Relaxed structures: I-42d CuBS2(110) on P63/mmc MoSe2(0001)

3 cells of CuBS2(110) on 10 of MoSe2(0001), with [001] along [5-4-10]; the film is strained by +4.0% and −4.1% in the plane and +0.6% along its normal. The learned potential PET-MAD placed the film on the substrate, for up to three pairs of terminations. DFT then relaxed up to 6 Å on each side of the interface, with the rest of the substrate held and the rest of the film rigid, and the same atoms of each slab alone.

The interface (33 B, 33 Cu, 40 Mo, 66 S and 80 Se atoms), relaxed in r2SCAN+rVV10:
252
Lattice="-1.655 8.5995 0 -9.9299 -5.733 0 0 0 60.48" pbc="T T F"
Se -9.925 -1.911 7.935
Se -6.615 -1.911 7.935
Se -8.27 0.955 7.935
Se -4.96 0.955 7.935
Se -1.65 0.955 7.935
Se -9.925 3.822 7.935
Se -6.615 3.822 7.935
Se -3.305 3.822 7.935
Se -4.96 6.688 7.935
Se -1.65 6.688 7.935
Mo -9.927 -3.823 9.589
Mo -8.272 -0.956 9.589
Mo -4.962 -0.956 9.589
Mo -9.927 1.91 9.589
Mo -6.617 1.91 9.589
Mo -3.307 1.91 9.589
Mo -8.272 4.777 9.589
Mo -4.962 4.777 9.589
Mo -1.652 4.777 9.589
Mo -3.307 7.643 9.589
Se -9.928 -1.913 11.238
Se -6.617 -1.912 11.238
Se -8.273 0.954 11.238
Se -4.963 0.954 11.238
Se -1.653 0.954 11.238
Se -9.928 3.82 11.238
Se -6.617 3.821 11.238
Se -3.308 3.82 11.238
Se -4.963 6.687 11.238
Se -1.653 6.687 11.238
Se -9.93 -3.822 14.523
Se -6.62 -3.822 14.523
Se -8.275 -0.956 14.523
Se -4.965 -0.956 14.523
Se -1.655 -0.956 14.523
Se -9.93 1.911 14.523
Se -6.62 1.911 14.523
Se -3.31 1.911 14.523
Se -4.965 4.777 14.523
Se -1.655 4.778 14.523
Mo -8.275 -4.777 16.183
Mo -9.93 -1.911 16.183
Mo -6.62 -1.911 16.183
Mo -3.31 -1.911 16.183
Mo -8.275 0.955 16.183
Mo -4.965 0.955 16.183
Mo -1.655 0.956 16.183
Mo -6.62 3.822 16.183
Mo -3.31 3.822 16.183
Mo -1.655 6.689 16.183
Se -9.93 -3.822 17.842
Se -6.62 -3.822 17.842
Se -8.275 -0.956 17.842
Se -4.965 -0.956 17.842
Se -1.655 -0.956 17.842
Se -9.93 1.911 17.842
Se -6.62 1.911 17.842
Se -3.31 1.911 17.842
Se -4.965 4.777 17.842
Se -1.655 4.778 17.842
Se -8.275 -4.777 21.086
Se -9.93 -1.911 21.086
Se -6.62 -1.911 21.086
Se -3.31 -1.911 21.086
Se -8.275 0.955 21.086
Se -4.965 0.955 21.086
Se -1.655 0.956 21.086
Se -6.62 3.822 21.086
Se -3.31 3.822 21.086
Se -1.655 6.689 21.086
Mo -9.93 -3.822 22.745
Mo -6.62 -3.822 22.745
Mo -8.275 -0.956 22.745
Mo -4.965 -0.956 22.745
Mo -1.655 -0.956 22.745
Mo -9.93 1.911 22.745
Mo -6.62 1.911 22.745
Mo -3.31 1.911 22.745
Mo -4.965 4.777 22.745
Mo -1.655 4.778 22.745
Se -8.275 -4.777 24.405
Se -9.93 -1.911 24.405
Se -6.62 -1.911 24.405
Se -3.31 -1.911 24.405
Se -8.275 0.955 24.405
Se -4.965 0.955 24.405
Se -1.655 0.956 24.405
Se -6.62 3.822 24.405
Se -3.31 3.822 24.405
Se -1.655 6.689 24.405
Se -9.934 -3.81 27.647
Se -6.628 -3.808 27.648
Se -1.667 -0.947 27.65
Se -9.946 1.922 27.65
Se -6.631 1.917 27.646
Se -3.324 1.923 27.646
Se -4.966 4.793 27.648
Se -8.281 -0.945 27.65
Se -4.974 -0.944 27.653
Se -1.66 4.789 27.652
Mo -8.283 -4.768 29.308
Mo -9.933 -1.902 29.306
Mo -6.628 -1.896 29.312
Mo -3.322 -1.899 29.31
Mo -8.293 0.967 29.303
Mo -4.977 0.966 29.31
Mo -1.665 0.969 29.297
Mo -6.622 3.832 29.295
Mo -3.318 3.832 29.306
Mo -1.669 6.701 29.312
Se -8.265 4.782 30.946
Se -9.944 -3.814 30.963
Se -8.283 -0.938 30.973
Se -4.974 -0.942 30.972
Se -1.673 -0.931 30.961
Se -9.945 1.925 30.967
Se -6.645 1.927 30.952
Se -3.315 1.921 30.957
Se -4.971 4.786 30.971
Se -1.656 4.779 30.956
S -5.196 1.374 33.937
S -2.437 6.165 33.95
S -7.976 -3.391 33.956
S -4.931 -2.745 34.52
S -9.331 1.072 34.533
S -2.164 2.034 34.521
Cu -4.356 5.204 34.643
Cu -9.882 -4.357 34.661
Cu -7.107 0.428 34.656
B -10.879 -0.013 34.832
B -3.706 0.941 34.824
B -8.133 4.771 34.829
Cu -8.362 -2.353 35.93
Cu -5.603 2.426 35.909
Cu -2.846 7.205 35.921
S -10.544 -1.433 35.977
S -3.37 -0.477 35.972
S -7.786 3.348 35.97
B -4.814 -1.745 36.16
B -9.223 2.076 36.168
B -2.055 3.031 36.163
S -6.608 -0.933 36.38
S -11.02 2.886 36.383
S -3.851 3.846 36.374
S -8.813 0.979 37.735
S -1.644 1.934 37.731
S -6.056 5.757 37.729
B -9.797 -4.644 37.933
B -7.038 0.136 37.933
B -4.281 4.911 37.93
Cu -10.675 -0.331 37.99
Cu -3.505 0.624 37.988
Cu -7.915 4.446 37.988
S -8.395 -3.327 38.088
S -5.638 1.454 38.084
S -2.88 6.229 38.085
S -7.002 -0.953 39.525
S -11.415 2.868 39.525
S -4.243 3.824 39.525
B -8.397 -2.256 39.711
Cu -4.859 -1.772 39.666
Cu -9.272 2.05 39.666
B -5.639 2.521 39.711
Cu -2.101 3.006 39.666
B -2.881 7.299 39.711
S -10.179 -1.411 39.903
S -3.007 -0.455 39.903
S -7.421 3.367 39.903
S -7.974 -3.324 41.275
S -5.216 1.454 41.275
S -2.458 6.231 41.275
Cu -9.832 -4.641 41.512
B -10.606 -0.344 41.468
Cu -7.073 0.137 41.512
B -3.434 0.611 41.468
B -7.848 4.433 41.468
Cu -4.315 4.915 41.512
S -9.212 0.959 41.653
S -2.04 1.915 41.653
S -6.453 5.737 41.653
S -10.587 -1.431 43.062
S -3.416 -0.476 43.062
S -7.829 3.346 43.062
Cu -8.445 -2.249 43.203
B -4.811 -1.779 43.249
B -9.225 2.043 43.249
Cu -5.687 2.528 43.203
B -2.053 2.999 43.249
Cu -2.928 7.306 43.203
S -6.593 -0.933 43.44
S -11.006 2.889 43.44
S -3.835 3.844 43.44
S -8.802 0.976 44.813
S -1.63 1.931 44.813
S -6.044 5.753 44.813
B -9.778 -4.644 45.005
Cu -10.659 -0.341 45.05
B -7.02 0.134 45.005
Cu -3.487 0.615 45.05
Cu -7.901 4.437 45.05
B -4.262 4.911 45.005
S -8.384 -3.34 45.19
S -5.626 1.437 45.19
S -2.868 6.215 45.19
S -7.002 -0.953 46.599
S -11.415 2.868 46.599
S -4.243 3.824 46.599
Cu -4.859 -1.772 46.74
Cu -9.272 2.05 46.74
Cu -2.101 3.006 46.74
B -8.397 -2.256 46.786
B -5.639 2.521 46.786
B -2.881 7.299 46.786
S -10.179 -1.411 46.978
S -3.007 -0.455 46.978
S -7.421 3.367 46.978
S -7.974 -3.324 48.367
S -5.215 1.453 48.367
S -2.457 6.231 48.367
B -10.597 -0.339 48.529
B -3.426 0.617 48.529
B -7.839 4.439 48.529
Cu -9.844 -4.63 48.586
Cu -7.086 0.147 48.586
Cu -4.327 4.925 48.586
S -9.214 0.977 48.728
S -2.042 1.932 48.728
S -6.455 5.754 48.728
S -10.588 -1.422 50.109
S -3.416 -0.466 50.109
S -7.829 3.356 50.109
B -4.834 -1.742 50.332
B -9.247 2.079 50.332
B -2.075 3.035 50.332
Cu -8.54 -2.467 50.476
S -6.665 -0.971 50.53
Cu -5.782 2.31 50.476
S -11.078 2.851 50.53
S -3.906 3.806 50.53
Cu -3.024 7.088 50.476
B -9.669 -4.24 51.611
B -6.911 0.538 51.611
B -4.153 5.315 51.611
Cu -10.786 0 51.805
Cu -3.614 0.956 51.805
Cu -8.027 4.778 51.805
S -8.741 1.12 51.92
S -1.569 2.075 51.92
S -5.982 5.897 51.92
S -8.419 -3.4 52.563
S -5.66 1.377 52.563
S -2.902 6.155 52.563

The strained slab of I-42d CuBS2(110) alone (33 B, 33 Cu and 66 S atoms), relaxed in r2SCAN+rVV10:
132
Lattice="-1.655 8.5995 0 -9.9299 -5.733 0 0 0 32" pbc="T T F"
S -7.954 -3.404 6.654
S -5.195 1.374 6.655
S -2.437 6.151 6.655
S -4.918 -2.741 7.286
S -9.331 1.082 7.283
S -2.16 2.037 7.285
Cu -9.848 -4.32 7.458
Cu -7.089 0.458 7.458
Cu -4.331 5.235 7.458
B -10.886 -0.003 7.568
B -3.715 0.951 7.568
B -8.129 4.773 7.568
Cu -8.355 -2.362 8.644
Cu -5.598 2.416 8.644
Cu -2.839 7.193 8.645
S -10.548 -1.421 8.727
S -3.375 -0.465 8.727
S -7.79 3.357 8.727
B -4.811 -1.741 8.921
B -9.225 2.08 8.92
B -2.053 3.036 8.921
S -6.613 -0.938 9.14
S -11.026 2.884 9.141
S -3.854 3.84 9.141
S -8.818 0.984 10.49
S -1.647 1.939 10.49
S -6.06 5.761 10.49
B -9.803 -4.64 10.691
Cu -10.682 -0.324 10.746
B -7.045 0.137 10.691
Cu -3.511 0.631 10.746
Cu -7.924 4.453 10.746
B -4.287 4.915 10.691
S -8.403 -3.319 10.838
S -5.645 1.458 10.838
S -2.887 6.235 10.838
S -7.009 -0.949 12.281
S -11.423 2.873 12.281
S -4.251 3.828 12.281
Cu -4.867 -1.767 12.422
Cu -9.28 2.055 12.422
Cu -2.108 3.01 12.422
B -8.405 -2.252 12.467
B -5.647 2.525 12.467
B -2.888 7.303 12.467
S -10.187 -1.406 12.659
S -3.015 -0.451 12.659
S -7.428 3.371 12.659
S -7.982 -3.32 14.031
S -5.224 1.458 14.031
S -2.466 6.236 14.031
B -10.614 -0.34 14.224
B -3.442 0.616 14.224
B -7.855 4.438 14.224
Cu -9.839 -4.636 14.268
Cu -7.081 0.141 14.268
Cu -4.323 4.919 14.268
S -9.219 0.964 14.409
S -2.048 1.919 14.409
S -6.461 5.742 14.409
S -10.595 -1.427 15.818
S -3.424 -0.471 15.818
S -7.837 3.351 15.818
Cu -8.453 -2.245 15.959
B -4.819 -1.774 16.005
B -9.232 2.048 16.005
Cu -5.694 2.533 15.959
B -2.061 3.003 16.005
Cu -2.936 7.31 15.959
S -6.601 -0.929 16.196
S -11.014 2.893 16.196
S -3.843 3.849 16.196
S -8.81 0.98 17.569
S -1.638 1.936 17.569
S -6.051 5.758 17.569
B -9.786 -4.639 17.761
Cu -10.667 -0.336 17.805
B -7.028 0.138 17.761
Cu -3.495 0.619 17.805
Cu -7.909 4.441 17.805
B -4.269 4.916 17.761
S -8.392 -3.336 17.946
S -5.634 1.442 17.946
S -2.875 6.219 17.946
S -7.009 -0.949 19.355
S -11.423 2.873 19.355
S -4.251 3.828 19.355
B -8.405 -2.252 19.542
Cu -4.867 -1.767 19.496
Cu -9.28 2.055 19.496
B -5.647 2.525 19.542
Cu -2.108 3.01 19.496
B -2.888 7.303 19.542
S -10.187 -1.406 19.733
S -3.015 -0.451 19.733
S -7.428 3.371 19.733
S -7.981 -3.32 21.122
S -5.223 1.457 21.122
S -2.465 6.235 21.122
Cu -9.852 -4.626 21.342
B -10.605 -0.334 21.285
Cu -7.093 0.152 21.342
B -3.433 0.621 21.285
B -7.846 4.443 21.285
Cu -4.335 4.929 21.342
S -9.221 0.981 21.484
S -2.05 1.937 21.484
S -6.463 5.759 21.484
S -10.595 -1.418 22.865
S -3.424 -0.462 22.865
S -7.837 3.36 22.865
B -4.841 -1.738 23.087
B -9.255 2.084 23.087
B -2.083 3.039 23.087
Cu -8.548 -2.463 23.232
Cu -5.79 2.315 23.232
Cu -3.032 7.092 23.232
S -6.672 -0.967 23.286
S -11.086 2.855 23.286
S -3.914 3.811 23.286
B -9.677 -4.236 24.367
B -6.919 0.542 24.367
B -4.161 5.319 24.367
Cu -10.793 0.005 24.561
Cu -3.622 0.96 24.561
Cu -8.035 4.782 24.561
S -8.748 1.124 24.676
S -1.577 2.08 24.676
S -5.99 5.902 24.676
S -8.426 -3.396 25.319
S -5.668 1.382 25.319
S -2.91 6.159 25.319
